Relaxed surfaces of TiAl4 (I4/m)

Miller indices refer to the conventional cell with roughly a = 6.3 Å, c = 3.9 Å. A slab's termination, or an adsorbate's site, needn't be the most stable one. Unless it was free, the lattice is the bulk crystal's, which may come from another functional.

A (121) slab (24 Al and 6 Ti atoms), relaxed in r2SCAN:
30
Lattice="4.9465 0 0 2.2014 6.9756 0 0 0 26.2668" pbc="T T F"
Al 3.31 0.009 7.332
Al 3.27 2.845 7.332
Al 3.153 5.613 7.332
Al 0.832 1.529 7.384
Ti 5.713 4.276 7.417
Ti 4.926 0.013 9.639
Al 4.692 5.604 9.619
Al 2.424 1.364 9.735
Al 4.917 2.806 9.666
Al 2.29 4.182 9.688
Al 3.994 1.294 11.941
Al 6.336 5.439 11.938
Ti 1.48 2.659 12.016
Al 3.9 4.019 12.01
Al 3.724 6.845 11.986
Al 0.679 1.131 14.281
Al 3.013 2.538 14.329
Al 5.45 3.958 14.257
Ti 2.923 5.318 14.25
Al 5.355 6.683 14.326
Al 6.926 6.613 16.532
Ti 2.222 0.988 16.628
Al 4.657 2.372 16.648
Al 2.113 3.795 16.579
Al 4.432 5.17 16.601
Ti 3.636 3.701 18.849
Al 3.838 0.992 18.935
Al 1.25 2.364 18.935
Al 6.079 5.132 18.935
Al 3.57 6.447 18.883

A (231) slab (28 Al and 7 Ti atoms), relaxed in r2SCAN:
35
Lattice="4.9465 0 0 -1.2775 9.9055 0 0 0 25.7557" pbc="T T F"
Al 3.984 3.109 7.577
Al 1.724 1.766 7.787
Ti 4.283 0.516 8.073
Al 0.557 9.009 8.324
Al 3.066 7.75 8.631
Al 0.557 6.308 8.962
Al 3.139 4.976 9.264
Ti 0.731 3.651 9.653
Al 3.238 2.293 10.002
Al 0.82 0.936 10.342
Al 2.18 9.476 10.576
Al -0.325 8.118 10.985
Ti 2.192 6.777 11.193
Al -0.257 5.439 11.514
Al 2.273 4.082 11.929
Al -0.051 2.721 12.236
Al 2.431 1.336 12.626
Ti 0 0 12.878
Al 1.238 8.569 13.13
Al 3.72 7.185 13.52
Al 1.396 5.823 13.827
Al 3.926 4.467 14.242
Ti 1.477 3.128 14.563
Al 3.994 1.788 14.77
Al 1.489 0.43 15.179
Al 2.849 8.969 15.414
Al 0.431 7.613 15.754
Ti 2.938 6.254 16.103
Al 0.53 4.929 16.492
Al 3.112 3.598 16.793
Al 0.603 2.155 17.125
Al 3.112 0.896 17.432
Ti -0.614 9.39 17.682
Al 1.945 8.139 17.969
Al -0.315 6.796 18.179

A (110) slab (12 Al and 3 Ti atoms), relaxed in r2SCAN:
15
Lattice="3.8104 0 0 1.9052 4.5649 0 0 0 27.5049" pbc="T T F"
Al 3.81 1.145 7.599
Al 1.905 2.777 8.347
Ti 1.905 0.025 9.16
Al 3.81 1.87 10.125
Al 1.905 3.715 11.025
Al 1.905 0.866 11.899
Al 3.81 2.73 12.895
Ti 0 0 13.752
Al 1.905 1.835 14.61
Al 3.81 3.698 15.606
Al 3.81 0.85 16.48
Al 1.905 2.695 17.38
Ti 3.81 4.54 18.345
Al 3.81 1.788 19.158
Al 1.905 3.419 19.906

A (101) slab (20 Al and 5 Ti atoms), relaxed in r2SCAN:
25
Lattice="4.9465 0 0 0.7338 4.8918 0 0 0 30.4106" pbc="T T F"
Al 4.845 2.416 7.428
Al 2.372 1.264 7.966
Ti 5.61 4.825 8.614
Al 3.22 3.715 9.258
Al 0.806 2.4 9.958
Al 3.397 1.197 10.606
Al 1.7 4.806 11.223
Ti 4.229 3.635 11.935
Al 1.798 2.437 12.577
Al 4.282 1.163 13.2
Al 2.678 4.831 13.907
Al 5.174 3.554 14.534
Ti 2.745 2.364 15.205
Al 0.316 1.174 15.877
Al 3.546 4.789 16.503
Al 1.208 3.565 17.211
Al 3.692 2.291 17.834
Ti 1.261 1.094 18.476
Al 4.524 4.813 19.188
Al 2.093 3.531 19.805
Al 4.685 2.328 20.453
Al 2.271 1.013 21.153
Ti 5.56 4.795 21.797
Al 3.118 3.464 22.444
Al 0.645 2.312 22.982
